Relaxed surfaces of MgZn3Se4 (I-42m)

Miller indices refer to the conventional cell with roughly a = 5.7 Å, c = 11.5 Å. A slab's termination, or an adsorbate's site, needn't be the most stable one. Unless it was free, the lattice is the bulk crystal's, which may come from another functional.

A (110) slab (3 Mg, 12 Se and 9 Zn atoms), relaxed in r2SCAN with the first 8 atoms held:
24
Lattice="7.0229 0 0 -2.3329 6.624 0 0 0 24.5284" pbc="T T F"
Zn 0 0 11.218
Se -0.064 2.454 11.218
Mg 2.345 3.312 11.218
Se 2.354 5.869 11.218
Zn 3.511 0 13.247
Zn -1.166 3.312 13.247
Se -1.133 5.775 13.184
Se 3.545 2.463 13.31
Se -0.085 2.631 7.026
Se 2.18 5.83 7.026
Mg 6.735 0.204 7.573
Zn 2.011 3.549 7.638
Se 3.552 2.457 9.12
Zn -1.132 3.29 9.121
Zn 1.211 6.599 9.121
Se -1.11 5.758 9.271
Se 0.043 2.529 15.244
Se 2.319 5.744 15.244
Zn 2.392 3.279 15.364
Mg -2.295 6.598 15.358
Zn 3.194 0.204 16.815
Zn 5.559 3.544 16.815
Se 3.478 2.51 17.406
Se -1.174 5.804 17.514

A (102) slab (6 Mg, 24 Se and 18 Zn atoms), relaxed in r2SCAN:
48
Lattice="5.7391 0 0 0 16.2221 0 0 0 24.5741" pbc="T T F"
Se 1.342 4.144 7.045
Se 1.535 8.128 7.003
Se 1.402 12.139 7.116
Se 1.383 16.117 7.077
Mg 2.558 2.033 7.643
Zn 2.543 6.09 7.711
Zn 2.552 10.149 7.732
Zn 2.537 14.141 7.737
Zn 0.111 4.045 9.139
Mg 0.087 8.111 9.104
Zn 0.101 16.203 9.137
Zn 0.085 12.16 9.163
Se 4.417 14.186 9.236
Se 4.449 2.011 9.309
Se 4.362 6.017 9.281
Se 4.348 10.192 9.309
Se 1.464 0.045 11.23
Se 1.572 4.042 11.162
Zn 2.97 2.005 11.308
Zn 2.951 6.08 11.311
Se 1.533 8.093 11.264
Zn 2.94 10.122 11.347
Se 1.46 12.098 11.25
Mg 2.954 14.182 11.349
Mg 0.084 4.04 13.226
Zn 0.07 8.099 13.228
Se 4.333 1.954 13.344
Se 4.33 6.124 13.324
Se 4.402 10.128 13.31
Zn 0.082 12.141 13.263
Zn 0.101 16.216 13.266
Se 4.441 14.179 13.412
Se 1.548 4.035 15.338
Se 1.479 8.029 15.265
Se 1.493 12.204 15.293
Se 1.579 16.21 15.265
Zn 2.971 2.018 15.438
Zn 2.954 6.061 15.411
Zn 2.981 14.177 15.435
Mg 2.957 10.11 15.47
Zn 5.406 4.08 16.837
Zn 5.422 8.072 16.842
Zn 5.413 12.132 16.864
Mg 5.428 16.188 16.932
Se 4.253 2.105 17.497
Se 4.271 6.082 17.458
Se 4.212 14.077 17.529
Se 4.405 10.093 17.571

A (001) slab (3 Mg, 12 Se and 9 Zn atoms), relaxed in r2SCAN:
24
Lattice="5.7391 0 0 0 5.7391 0 0 0 31.515" pbc="T T F"
Zn 0 2.87 8.361
Se 4.202 1.24 8.499
Se 1.537 4.499 8.499
Zn 0 0 10.013
Mg 2.87 2.87 10.017
Se 1.381 1.401 11.496
Se 4.358 4.338 11.496
Zn 2.87 0 12.88
Zn 0 2.87 12.905
Se 4.257 1.475 14.289
Se 1.482 4.264 14.289
Mg 0 0 15.758
Zn 2.87 2.87 15.758
Se 1.482 1.475 17.226
Se 4.257 4.264 17.226
Zn 2.87 0 18.635
Zn 0 2.87 18.61
Se 4.358 1.401 20.019
Se 1.381 4.338 20.019
Zn 0 0 21.502
Mg 2.87 2.87 21.498
Se 1.537 1.24 23.016
Se 4.202 4.499 23.016
Zn 0 2.87 23.154

A (103) slab (8 Mg, 32 Se and 24 Zn atoms), relaxed in r2SCAN with the first 22 atoms held:
64
Lattice="10.7329 0 0 3.0688 11.0603 0 0 0 27.0425" pbc="T T F"
Se 1.533 1.017 11.478
Se 3.067 6.548 11.478
Zn 4.595 4.681 11.931
Zn 6.13 10.211 11.931
Se 6.867 5.493 12.384
Se 8.401 11.023 12.384
Zn 8.427 3.618 12.726
Zn 9.962 9.148 12.726
Se 10.683 4.527 13.118
Se 12.218 10.057 13.118
Mg 1.526 2.554 13.521
Mg 3.061 8.085 13.521
Se 3.894 3.433 13.925
Se 5.428 8.963 13.925
Zn 5.359 1.491 14.316
Zn 6.893 7.021 14.316
Se 7.662 2.295 14.659
Se 9.197 7.825 14.659
Zn 9.191 0.428 15.112
Zn 10.725 5.958 15.112
Se 0.729 1.24 15.565
Se 2.264 6.77 15.565
Se 4.041 6.863 7.348
Se 2.381 0.723 7.44
Mg 4.525 9.455 7.938
Se 7.715 5.353 8.161
Se 9.448 11.033 8.176
Zn 5.352 5.134 8.421
Zn 7.191 10.584 8.497
Se 11.525 4.286 8.995
Se 12.964 9.798 9.141
Zn 9.207 3.823 9.193
Zn 10.6 9.32 9.257
Zn 2.116 2.258 9.372
Zn 3.078 7.523 9.367
Se 4.461 3.338 9.845
Se 6.192 8.849 9.912
Mg 6.119 1.403 10.312
Mg 7.672 6.789 10.262
Se 8.52 2.142 10.773
Se 10.051 7.607 10.791
Zn 10.014 0.184 11.143
Zn 11.552 5.558 11.053
Zn 5.302 10.422 15.908
Zn 3.67 4.765 15.98
Se 6.022 5.762 16.242
Se 4.518 0.263 16.284
Mg 7.703 3.9 16.743
Mg 9.188 9.374 16.772
Se 11.529 10.325 17.119
Se 10.115 4.749 17.191
Zn 0.812 2.617 17.658
Zn 2.845 7.575 17.678
Zn 4.714 2.119 17.795
Zn 6.528 7.433 17.847
Se 4.742 9.092 17.924
Se 2.974 3.695 18.033
Zn 8.417 1.266 18.537
Zn 10.388 6.724 18.621
Se 6.714 2.814 18.845
Se 8.481 8.147 18.909
Mg 13.292 10.01 19.072
Se 10.542 1.425 19.584
Se 12.394 7.529 19.689
